Relaxed structures from a DFT study of interstitial H in amorphous In-Ga-Zn oxide (In:Ga:Zn = 1:1:2)

They can include metastable forms and reference structures, such as a clean host or a free molecule. Learned potentials proposed many of the starting structures, and made any amorphous part.

A periodic cell (Ga18HIn18O90Zn36, net moment 1 μB), relaxed in r2SCAN:
163
Lattice="12.6079 0 0 0 12.6079 0 0 0 12.6079" pbc="T T T"
O 9.838 0.11 0.096
O 1.743 6.152 0.062
O 3.295 11.989 0.088
Zn 7.561 3.429 0.222
O 8.135 9.286 0.234
O 10.999 9.723 0.173
O 5.104 9.824 0.193
Zn 5.332 11.971 0.251
O 11.618 6.974 0.426
O 1.503 10.026 0.433
O 2.541 3.244 0.815
In 9.818 8.049 0.789
O 7.261 11.954 0.762
Zn 11.679 0.42 0.903
O 7.653 5.424 0.87
In 2.549 1.079 0.991
Ga 6.154 6.473 0.961
Ga 0.342 6.196 1.343
Zn 3.017 6.783 1.293
Ga 12.483 9.914 1.263
Zn 3.421 10.221 1.299
Ga 8.521 0.589 1.398
Ga 10.734 3.811 1.443
O 12.529 4.407 1.393
Zn 6.711 9.98 1.46
O 8.133 2.349 1.641
O 4.551 1.473 1.7
O 4.598 5.758 1.706
O 11.265 2.096 1.812
In 4.53 3.611 1.829
O 12.124 11.511 2.082
O 6.276 7.859 2.176
O 3.318 8.435 2.347
O 9.917 4.893 2.631
O 12.469 8.695 2.621
O 4.628 11.186 2.639
In 1.054 3.225 2.69
O 1.409 1.181 2.764
Zn 8.03 4.906 2.798
O 1.555 6.345 2.766
O 9.542 8.115 2.757
O 9.422 0.137 2.927
Ga 4.854 0.346 3.165
O 6.22 3.892 3.241
Ga 4.751 7.695 3.283
O 7.313 10.269 3.33
Zn 1.586 8.285 3.4
Zn 7.32 2.256 3.481
O 3.016 3.643 3.518
O 6.578 0.548 3.715
In 10.561 1.72 3.777
In 7.703 8.298 3.826
Ga 10.983 8.362 3.871
Ga 12.181 11.288 3.901
Zn 8.123 11.888 4.023
O 12.071 3.407 4.12
Zn 10.921 5.05 4.236
Zn 2.589 5.421 4.179
O 7.534 6.19 4.26
Zn 5.567 10.63 4.345
O 8.897 2.817 4.418
Ga 1.723 0.464 4.492
O 3.604 0.675 4.48
O 11.664 6.809 4.533
O 1.351 11.252 4.52
O 4.298 6.379 4.58
O 5.511 8.696 4.647
O 11.862 0.321 4.667
O 11.202 9.979 4.748
In 5.906 4.975 5.041
Zn 3.548 2.474 5.183
O 1.774 8.346 5.282
O 9.162 8.283 5.349
O 1.595 1.907 5.784
O 1.406 5.038 5.755
O 8.932 11.818 5.805
In 8.821 6.364 6.021
In 0.502 6.922 6.034
O 5.698 11.589 5.993
In 12.6 3.269 6.106
O 10.209 4.815 6.073
Zn 9.732 10.026 6.092
Zn 1.866 10.149 6.117
O 4.567 3.808 6.16
Zn 10.727 12.603 6.249
In 4.51 7.976 6.371
O 10.765 1.941 6.497
In 8.839 3.103 6.478
O 7.265 4.936 6.709
Zn 7.272 12.526 6.711
O 7.265 1.821 6.93
Zn 3.071 4.874 6.933
O 3.724 9.836 6.852
Ga 4.213 11.944 7.022
O 4.157 1.233 7.236
O 2.213 11.971 7.258
O 3.22 6.741 7.422
O 6.396 7.874 7.382
Zn 5.584 2.508 7.482
O 11.841 7.013 7.623
O 11.127 11.42 7.745
In 2.189 1.486 7.893
O 9.257 9.531 7.933
O 12.162 3.756 8.048
O 9.115 6.517 8.136
Zn 7.248 9.428 8.056
O 1.182 9.551 8.13
Zn 10.624 5.113 8.18
O 2.432 3.665 8.296
Zn 10.336 8.041 8.394
O 7.547 11.37 8.356
O 9.366 3.44 8.524
In 7.046 6.159 8.509
In 10.966 1.919 8.624
In 0.43 11.488 8.688
O 0.336 1.01 8.812
Ga 9.443 11.314 8.773
O 4.603 11.491 8.839
Zn 0.495 7.927 8.876
In 3.159 9.935 8.897
Zn 0.855 4.617 9.165
O 9.565 0.482 9.285
O 5.2 5.781 9.298
O 5.698 2.966 9.441
In 3.318 6.558 9.549
H 8.07 7.8 9.545
Zn 7.802 3.253 9.569
Zn 3.757 3.238 9.694
O 1.299 6.407 9.683
Zn 6.318 11.507 9.797
O 11.522 8.449 9.989
O 2.743 1.634 10.135
O 11.192 5.305 10.09
O 6.524 9.505 10.245
O 2.249 11.359 10.159
Zn 3.751 0.021 10.311
O 3.744 8.486 10.267
O 7.428 5.063 10.417
O 9.417 10.447 10.533
Zn 0.755 1.632 10.723
O 12.394 11.235 10.74
O 11.264 2.109 10.756
O 3.54 4.787 10.944
Zn 8.182 8.738 10.921
Ga 5.558 5.063 10.999
Ga 11.165 9.961 10.962
O 5.564 0.137 11.081
Zn 9.518 1.152 11.095
O 0.738 3.708 11.064
Zn 11.436 6.864 11.12
Zn 5.99 1.974 11.151
Ga 11.437 3.868 11.157
O 7.939 2.277 11.262
Ga 5.235 8.711 11.339
O 9.384 7.302 11.488
Zn 8.793 5.508 11.698
Ga 1.444 11.418 11.806
O 5.628 6.911 11.857
Ga 2.099 4.447 12.073
O 5.623 3.666 12.345
O 0.808 0.54 12.411
O 10.079 4.169 12.379
Zn 8.859 11.048 12.399

A periodic cell (Ga18HIn18O90Zn36, net moment 1 μB), relaxed in HSE06:
163
Lattice="12.6079 0 0 0 12.6079 0 0 0 12.6079" pbc="T T T"
O 9.842 0.169 0.106
O 1.722 6.174 0.064
O 5.14 9.842 0.141
O 3.301 12.013 0.074
Zn 7.505 3.416 0.238
O 11.023 9.724 0.173
Zn 5.343 12.004 0.23
O 8.186 9.358 0.342
O 11.574 6.957 0.428
O 1.51 10.064 0.426
O 2.503 3.234 0.81
In 9.818 8.072 0.807
O 7.263 12.001 0.769
Zn 11.687 0.449 0.923
O 7.616 5.419 0.879
In 2.549 1.087 0.982
Ga 6.123 6.47 0.986
Ga 0.333 6.229 1.341
Zn 3.011 6.787 1.297
Ga 12.502 9.948 1.257
Zn 3.456 10.228 1.26
Ga 8.511 0.632 1.402
Ga 10.752 3.851 1.423
O 12.54 4.439 1.417
Zn 6.703 10.037 1.482
O 4.543 1.479 1.69
O 8.132 2.384 1.663
O 4.572 5.734 1.693
O 11.293 2.139 1.823
In 4.5 3.605 1.825
O 12.101 11.517 2.094
O 6.258 7.854 2.191
O 3.328 8.456 2.333
O 9.922 4.88 2.647
O 12.51 8.696 2.582
O 4.671 11.187 2.614
In 1.018 3.201 2.679
O 1.416 1.169 2.757
Zn 8.033 4.888 2.794
O 1.544 6.385 2.765
O 9.568 8.103 2.794
O 9.419 0.171 2.916
Ga 4.883 0.347 3.137
O 6.19 3.877 3.239
Ga 4.739 7.718 3.298
Zn 1.626 8.31 3.406
O 7.323 10.261 3.354
Zn 7.319 2.27 3.516
O 2.975 3.639 3.497
O 6.591 0.551 3.716
In 10.547 1.749 3.76
In 7.704 8.287 3.809
Ga 11.074 8.371 3.799
Ga 12.144 11.318 3.916
Zn 8.138 11.893 4.008
O 12.068 3.417 4.148
Zn 2.565 5.42 4.155
O 7.514 6.174 4.239
Zn 10.91 5.052 4.262
O 8.91 2.842 4.442
Zn 5.58 10.627 4.355
Ga 1.777 0.445 4.464
O 3.636 0.677 4.452
O 1.311 11.269 4.534
O 4.273 6.388 4.568
O 11.636 6.825 4.557
O 11.794 0.336 4.667
O 5.488 8.698 4.667
O 11.163 9.967 4.719
In 5.87 4.985 5.003
Zn 3.545 2.488 5.136
O 1.712 8.367 5.295
O 8.957 8.288 5.483
O 1.633 1.858 5.78
O 1.409 5.037 5.765
O 8.924 11.822 5.803
In 8.719 6.365 6.029
In 0.494 6.905 6.02
O 5.699 11.566 6.014
In 0.066 3.201 6.089
O 4.577 3.794 6.135
O 10.145 4.898 6.122
Zn 9.679 10.021 6.062
Zn 1.834 10.159 6.139
Zn 10.703 0.009 6.261
In 4.484 7.994 6.38
O 10.784 1.964 6.518
In 8.865 3.089 6.496
O 7.223 5.019 6.729
Zn 7.264 12.532 6.71
O 7.274 1.835 6.886
Zn 3.102 4.885 6.927
O 3.692 9.838 6.866
Ga 4.221 11.897 7.053
O 4.175 1.175 7.273
O 2.202 11.953 7.291
O 3.233 6.747 7.447
O 6.342 7.897 7.434
Zn 5.582 2.479 7.459
O 11.788 6.998 7.602
O 11.126 11.448 7.767
In 2.221 1.457 7.908
O 12.25 3.721 8.027
Zn 10.856 5.106 8.031
Zn 7.249 9.45 8.034
O 9.251 9.562 7.951
O 1.151 9.547 8.158
O 2.495 3.628 8.268
Zn 10.398 8.148 8.356
O 7.552 11.389 8.368
O 9.392 3.495 8.502
In 6.835 6.157 8.482
O 8.95 6.698 8.457
In 10.974 1.924 8.623
In 0.427 11.507 8.694
O 0.348 1.026 8.814
Ga 9.442 11.347 8.782
Zn 0.476 7.914 8.882
In 3.122 9.922 8.91
O 4.597 11.428 8.863
Zn 0.973 4.535 9.157
H 9.26 6.144 9.195
O 9.563 0.515 9.281
O 5.085 5.714 9.339
O 5.722 2.964 9.403
Zn 7.827 3.336 9.571
In 3.257 6.571 9.585
Zn 3.785 3.244 9.714
O 1.249 6.37 9.65
Zn 6.308 11.433 9.802
O 10.987 5.36 10.023
O 11.52 8.463 9.999
O 2.749 1.639 10.139
O 6.586 9.367 10.185
O 2.245 11.364 10.157
Zn 3.756 0.016 10.312
O 3.743 8.482 10.269
O 7.387 5.141 10.392
O 9.442 10.494 10.554
Zn 0.745 1.662 10.724
O 11.247 2.16 10.727
O 12.402 11.252 10.738
O 3.48 4.777 10.97
Ga 5.518 5.073 11.045
Zn 8.231 8.858 10.995
Ga 11.182 9.981 10.968
O 5.586 0.124 11.052
Zn 9.519 1.188 11.09
Zn 6.034 1.956 11.073
O 0.674 3.764 11.052
Ga 11.37 3.93 11.079
Zn 11.35 6.878 11.121
O 7.954 2.334 11.252
Ga 5.256 8.693 11.315
O 9.318 7.346 11.493
Zn 8.726 5.55 11.757
Ga 1.448 11.446 11.799
O 5.597 6.9 11.878
Ga 2.045 4.455 12.095
O 5.598 3.654 12.325
O 0.808 0.559 12.408
O 10.09 4.228 12.372
Zn 8.92 11.085 12.471

A periodic cell (Ga18HIn18O90Zn36, charge -1), relaxed in r2SCAN:
163
Lattice="12.6079 0 0 0 12.6079 0 0 0 12.6079" pbc="T T T"
O 9.826 0.089 0.089
O 1.763 6.127 0.059
O 3.28 11.972 0.115
Zn 7.577 3.434 0.201
O 8.127 9.266 0.238
O 10.991 9.733 0.178
O 5.093 9.812 0.222
Zn 5.325 11.929 0.228
O 1.496 10.008 0.435
O 11.678 7.029 0.455
O 2.55 3.239 0.819
In 9.818 8.044 0.791
O 7.249 11.942 0.755
Zn 11.669 0.407 0.891
O 7.644 5.425 0.873
Ga 6.152 6.485 0.945
In 2.546 1.074 1.002
Ga 0.364 6.173 1.336
Zn 3.027 6.786 1.279
Ga 12.474 9.906 1.265
Zn 3.414 10.216 1.32
Ga 8.509 0.578 1.387
Ga 10.729 3.799 1.435
O 12.527 4.391 1.392
Zn 6.723 9.959 1.463
O 8.118 2.34 1.627
O 4.541 1.478 1.716
O 4.604 5.763 1.707
O 11.236 2.079 1.793
In 4.543 3.614 1.839
O 12.127 11.516 2.075
O 6.287 7.85 2.18
O 3.319 8.424 2.345
O 9.907 4.883 2.619
In 1.075 3.235 2.697
O 12.466 8.758 2.678
O 4.607 11.183 2.661
O 1.396 1.186 2.764
Zn 8.02 4.916 2.795
O 1.563 6.337 2.765
O 9.542 8.117 2.759
O 9.411 0.126 2.917
Ga 4.84 0.343 3.173
O 6.226 3.902 3.259
Ga 4.757 7.683 3.276
O 7.314 10.266 3.337
Zn 1.582 8.281 3.393
Zn 7.317 2.258 3.471
O 3.028 3.64 3.524
O 6.571 0.552 3.699
In 10.56 1.704 3.765
In 7.708 8.297 3.844
Ga 10.96 8.367 3.905
Ga 12.18 11.265 3.893
Zn 8.113 11.893 4.025
O 12.071 3.398 4.095
Zn 10.934 5.056 4.205
Zn 2.609 5.421 4.18
O 7.552 6.191 4.269
Zn 5.561 10.628 4.347
O 8.896 2.788 4.418
Ga 1.691 0.471 4.498
O 3.578 0.673 4.481
O 11.684 6.808 4.519
O 1.347 11.25 4.518
O 4.315 6.374 4.577
O 5.508 8.699 4.629
O 11.865 0.31 4.655
O 11.186 9.992 4.774
In 5.931 4.986 5.074
Zn 3.551 2.461 5.216
O 1.801 8.347 5.271
O 9.206 8.262 5.338
O 1.407 5.037 5.74
O 1.565 1.924 5.777
O 8.928 11.81 5.802
O 10.251 4.771 6.037
In 8.856 6.335 6.024
In 0.523 6.929 6.025
O 5.679 11.637 5.965
In 12.562 3.292 6.093
Zn 9.71 10.012 6.122
Zn 1.875 10.15 6.111
O 4.569 3.825 6.161
Zn 10.73 12.584 6.24
In 4.524 7.988 6.366
O 10.763 1.922 6.498
In 8.84 3.1 6.478
O 7.293 4.937 6.732
Zn 7.271 12.515 6.72
O 3.734 9.855 6.838
O 7.262 1.817 6.93
Zn 3.068 4.884 6.929
Ga 4.191 11.994 6.983
O 4.124 1.29 7.183
O 2.203 11.999 7.237
O 6.399 7.891 7.332
O 3.222 6.752 7.405
Zn 5.587 2.523 7.477
O 11.892 7.042 7.619
O 11.127 11.405 7.742
In 2.158 1.514 7.883
O 9.244 9.507 7.958
O 12.169 3.74 8.052
O 9.2 6.471 8.094
O 1.213 9.565 8.13
Zn 10.629 5.082 8.198
Zn 7.225 9.392 8.193
O 2.419 3.686 8.293
Zn 10.342 8.016 8.404
O 7.55 11.381 8.357
O 9.369 3.413 8.531
In 10.965 1.903 8.625
In 7.116 6.258 8.577
In 0.431 11.479 8.687
O 0.329 0.996 8.819
Ga 9.438 11.295 8.774
O 4.589 11.57 8.795
Zn 0.524 7.939 8.885
In 3.197 9.962 8.885
Zn 0.835 4.651 9.177
O 9.58 0.462 9.293
O 5.228 5.753 9.273
O 5.691 2.932 9.439
In 3.362 6.565 9.529
Zn 7.789 3.235 9.562
H 7.693 7.716 9.649
Zn 3.762 3.252 9.665
O 1.346 6.423 9.685
Zn 6.303 11.58 9.783
O 11.543 8.443 9.99
O 2.728 1.655 10.114
O 11.286 5.301 10.085
O 3.769 8.498 10.244
O 2.265 11.36 10.165
Zn 3.738 0.052 10.283
O 6.475 9.655 10.271
O 7.43 5.005 10.452
O 9.424 10.429 10.531
Zn 0.753 1.626 10.726
O 12.407 11.22 10.741
O 11.263 2.103 10.761
O 3.56 4.781 10.937
Zn 8.191 8.727 10.875
Ga 5.567 5.065 10.991
Ga 11.17 9.948 10.964
O 5.522 0.168 11.094
Zn 9.515 1.141 11.095
O 0.752 3.691 11.072
Zn 11.436 6.863 11.145
Zn 5.97 1.993 11.183
Ga 11.45 3.861 11.163
O 7.931 2.25 11.261
Ga 5.259 8.75 11.325
O 9.447 7.28 11.514
Zn 8.779 5.533 11.707
O 5.609 6.924 11.849
Ga 1.455 11.407 11.812
Ga 2.124 4.43 12.061
O 0.81 0.532 12.409
O 5.622 3.669 12.359
O 10.085 4.176 12.371
Zn 8.839 11.022 12.388

A periodic cell (Ga18HIn18O90Zn36, charge -1), relaxed in HSE06:
163
Lattice="12.6079 0 0 0 12.6079 0 0 0 12.6079" pbc="T T T"
O 9.82 0.103 0.082
O 1.767 6.114 0.068
O 3.285 11.991 0.132
Zn 7.532 3.413 0.212
O 11.025 9.73 0.169
O 5.096 9.816 0.228
Zn 5.325 11.921 0.193
O 8.158 9.28 0.256
O 1.508 10.031 0.447
O 11.676 7.012 0.463
O 7.245 11.939 0.744
O 2.55 3.231 0.809
In 9.848 8.069 0.794
Zn 11.667 0.407 0.892
O 7.618 5.404 0.877
In 2.546 1.082 1.006
Ga 6.134 6.47 0.956
Ga 0.369 6.161 1.332
Zn 3.025 6.778 1.3
Ga 12.49 9.921 1.27
Zn 3.425 10.225 1.335
Ga 8.499 0.574 1.377
Ga 10.736 3.799 1.43
O 12.531 4.386 1.423
Zn 6.739 9.967 1.459
O 8.094 2.324 1.627
O 4.523 1.49 1.739
O 4.59 5.727 1.68
O 11.231 2.081 1.795
In 4.524 3.606 1.847
O 12.126 11.519 2.083
O 6.27 7.828 2.193
O 3.321 8.421 2.361
O 9.89 4.841 2.623
In 1.06 3.22 2.71
O 12.462 8.766 2.671
O 4.59 11.184 2.691
O 1.402 1.186 2.767
Zn 8.006 4.913 2.793
O 1.556 6.351 2.762
O 9.541 8.107 2.751
O 9.401 0.119 2.897
Ga 4.838 0.341 3.176
O 6.209 3.887 3.27
Ga 4.754 7.699 3.3
O 7.309 10.244 3.34
Zn 1.576 8.284 3.399
Zn 7.312 2.247 3.476
O 2.996 3.646 3.513
O 6.566 0.536 3.697
In 10.544 1.693 3.745
In 7.71 8.28 3.826
Ga 10.962 8.365 3.886
Ga 12.163 11.273 3.901
Zn 8.114 11.882 4.011
O 12.068 3.384 4.11
Zn 10.913 5.033 4.209
Zn 2.605 5.431 4.174
O 7.538 6.184 4.264
O 8.898 2.744 4.431
Zn 5.563 10.622 4.359
Ga 1.709 0.465 4.496
O 3.581 0.684 4.481
O 11.655 6.797 4.498
O 1.321 11.265 4.543
O 11.819 0.309 4.649
O 4.319 6.368 4.562
O 5.513 8.693 4.652
O 11.166 9.985 4.754
In 5.921 4.986 5.067
Zn 3.533 2.475 5.201
O 9.171 8.245 5.333
O 1.729 8.347 5.28
O 1.402 5.045 5.736
O 1.56 1.909 5.779
O 8.918 11.799 5.795
O 10.203 4.775 6.027
In 8.819 6.331 6.028
In 0.477 6.907 5.995
O 5.663 11.64 5.974
In 12.565 3.264 6.094
O 4.562 3.824 6.14
Zn 9.684 9.997 6.099
Zn 1.864 10.134 6.131
Zn 10.711 12.585 6.244
In 4.57 8.003 6.401
O 10.769 1.921 6.519
In 8.848 3.084 6.477
O 7.264 4.953 6.73
Zn 7.27 12.505 6.727
O 7.268 1.816 6.92
Zn 3.067 4.893 6.922
O 3.722 9.834 6.853
Ga 4.187 12 6.994
O 4.123 1.288 7.201
O 6.428 7.893 7.347
O 2.214 12.002 7.252
O 3.293 6.746 7.404
Zn 5.592 2.525 7.457
O 11.897 7.057 7.605
O 11.144 11.435 7.758
In 2.167 1.516 7.883
O 12.169 3.747 8.031
O 9.282 9.521 7.951
O 9.19 6.465 8.086
Zn 10.612 5.07 8.192
Zn 7.28 9.37 8.228
O 1.212 9.586 8.155
O 2.418 3.683 8.276
Zn 10.342 8.005 8.401
O 7.572 11.374 8.367
O 9.37 3.407 8.522
In 10.974 1.903 8.626
In 7.119 6.264 8.585
In 0.439 11.496 8.694
O 0.343 1.006 8.817
Ga 9.459 11.304 8.775
O 4.59 11.554 8.793
Zn 0.516 7.944 8.879
In 3.188 9.97 8.892
Zn 0.839 4.658 9.164
O 9.595 0.469 9.294
O 5.246 5.783 9.298
O 5.693 2.954 9.417
In 3.381 6.579 9.52
Zn 7.795 3.262 9.566
O 1.378 6.431 9.643
H 7.747 7.757 9.606
Zn 3.76 3.269 9.651
Zn 6.301 11.555 9.773
O 11.54 8.435 9.997
O 2.739 1.664 10.1
O 11.308 5.306 10.072
O 3.779 8.507 10.237
O 2.281 11.366 10.177
Zn 3.746 0.062 10.26
O 6.483 9.647 10.303
O 7.434 5.025 10.458
O 9.449 10.436 10.531
Zn 0.769 1.637 10.723
O 11.271 2.12 10.745
O 12.431 11.209 10.738
O 3.561 4.791 10.925
Zn 8.208 8.734 10.898
Ga 5.57 5.071 10.998
Ga 11.19 9.947 10.958
O 5.528 0.171 11.073
Zn 9.522 1.163 11.088
Zn 5.978 1.997 11.138
O 0.76 3.7 11.072
Ga 11.463 3.871 11.148
Zn 11.415 6.861 11.151
O 7.932 2.265 11.256
Ga 5.254 8.749 11.335
O 9.44 7.275 11.548
Zn 8.772 5.528 11.742
Ga 1.472 11.418 11.817
O 5.613 6.932 11.864
Ga 2.139 4.428 12.056
O 5.605 3.663 12.34
O 0.82 0.536 12.409
O 10.117 4.188 12.367
Zn 8.85 11.033 12.377

A periodic cell (Ga18In18O90Zn36), relaxed in r2SCAN:
162
Lattice="12.6079 0 0 0 12.6079 0 0 0 12.6079" pbc="T T T"
O 1.753 6.147 0.047
O 9.871 0.124 0.1
O 5.153 9.814 0.132
O 3.324 11.977 0.072
Zn 7.591 3.43 0.202
O 11.023 9.708 0.16
Zn 5.363 11.976 0.238
O 8.179 9.32 0.3
O 11.611 6.944 0.403
O 1.524 10.019 0.415
O 2.554 3.23 0.801
In 9.825 8.026 0.765
O 7.282 11.973 0.763
Zn 11.713 0.42 0.909
O 7.676 5.423 0.858
In 2.572 1.066 0.979
Ga 6.172 6.462 0.953
Ga 0.352 6.196 1.329
Zn 3.035 6.769 1.277
Ga 12.507 9.902 1.252
Zn 3.463 10.2 1.255
Ga 8.541 0.604 1.394
Ga 10.747 3.807 1.434
O 12.543 4.405 1.379
Zn 6.719 9.999 1.466
O 8.162 2.364 1.635
O 4.573 1.459 1.686
O 4.614 5.744 1.691
O 11.303 2.098 1.815
In 4.546 3.598 1.81
O 12.139 11.496 2.074
O 6.288 7.852 2.165
O 3.339 8.428 2.325
O 9.934 4.882 2.629
O 12.492 8.669 2.595
O 4.678 11.165 2.606
In 1.055 3.209 2.672
O 1.575 6.337 2.748
O 9.568 8.08 2.742
O 1.427 1.166 2.75
Zn 8.048 4.904 2.791
O 9.444 0.14 2.92
Ga 4.885 0.327 3.147
O 6.233 3.882 3.225
Ga 4.767 7.686 3.273
O 7.34 10.262 3.336
Zn 1.608 8.271 3.388
Zn 7.34 2.253 3.472
O 3.023 3.631 3.498
O 6.603 0.542 3.71
In 10.584 1.718 3.778
In 7.731 8.284 3.803
Ga 11.008 8.345 3.851
Ga 12.196 11.277 3.895
Zn 8.152 11.882 4.017
O 12.088 3.404 4.12
Zn 10.919 5.04 4.245
Zn 2.597 5.408 4.163
O 7.544 6.183 4.256
Zn 5.595 10.615 4.339
O 8.916 2.813 4.409
Ga 1.746 0.448 4.476
O 3.628 0.66 4.459
O 11.689 6.794 4.517
O 1.369 11.238 4.508
O 4.309 6.366 4.565
O 5.524 8.683 4.639
O 11.88 0.309 4.661
O 11.22 9.96 4.733
In 5.915 4.96 5.022
Zn 3.562 2.466 5.148
O 1.782 8.33 5.27
O 9.172 8.28 5.344
O 1.426 5.027 5.748
O 1.621 1.89 5.771
O 8.954 11.799 5.803
In 8.809 6.376 6.042
In 0.509 6.906 6.027
O 5.72 11.566 5.989
In 0.022 3.255 6.1
O 4.579 3.785 6.142
O 10.2 4.827 6.076
Zn 9.758 10.007 6.1
Zn 1.883 10.131 6.103
Zn 10.742 12.596 6.243
In 4.531 7.956 6.361
O 10.781 1.935 6.482
In 8.85 3.101 6.466
O 7.268 4.908 6.692
Zn 7.291 12.515 6.7
O 3.739 9.814 6.842
O 7.281 1.807 6.907
Zn 3.09 4.855 6.922
Ga 4.236 11.911 7.022
O 4.183 1.197 7.244
O 2.231 11.948 7.251
O 3.242 6.722 7.413
O 6.42 7.84 7.372
Zn 5.599 2.485 7.466
O 11.837 6.999 7.612
O 11.138 11.392 7.727
In 2.213 1.465 7.88
O 12.171 3.753 8.034
Zn 7.256 9.414 8.015
O 9.258 9.509 7.954
O 1.191 9.533 8.117
Zn 10.614 5.116 8.174
O 9.07 6.545 8.165
O 2.45 3.644 8.285
O 7.563 11.357 8.344
Zn 10.339 8.022 8.401
O 9.374 3.433 8.512
In 7.038 6.111 8.49
In 10.982 1.92 8.609
In 0.444 11.477 8.669
O 0.352 1 8.793
Ga 9.457 11.306 8.763
O 4.626 11.441 8.836
Zn 0.502 7.91 8.858
In 3.163 9.907 8.887
Zn 0.872 4.597 9.148
O 9.588 0.476 9.265
O 5.202 5.751 9.291
O 5.716 2.944 9.429
In 3.326 6.538 9.541
Zn 7.818 3.241 9.563
Zn 3.775 3.218 9.687
O 1.306 6.389 9.662
Zn 6.338 11.441 9.787
O 11.543 8.446 9.979
O 2.763 1.611 10.126
O 11.173 5.295 10.083
O 6.604 9.358 10.15
O 2.268 11.343 10.144
O 3.774 8.463 10.25
Zn 3.778 12.606 10.295
O 7.437 5.057 10.405
O 9.45 10.472 10.54
Zn 0.77 1.62 10.707
O 11.28 2.1 10.741
O 12.415 11.239 10.724
O 3.549 4.768 10.938
Zn 8.248 8.827 10.948
O 0.746 3.701 11.05
Ga 5.568 5.043 10.997
Ga 11.195 9.959 10.951
O 5.599 0.102 11.053
Zn 9.541 1.132 11.079
Zn 6.021 1.943 11.132
Ga 11.444 3.86 11.146
Zn 11.426 6.861 11.098
O 7.963 2.261 11.253
Ga 5.287 8.673 11.295
O 9.357 7.329 11.427
Zn 8.816 5.52 11.671
O 5.636 6.88 11.848
Ga 1.465 11.411 11.79
Ga 2.104 4.438 12.065
O 5.645 3.643 12.333
O 0.832 0.531 12.4
O 10.085 4.162 12.37
Zn 8.937 11.045 12.463
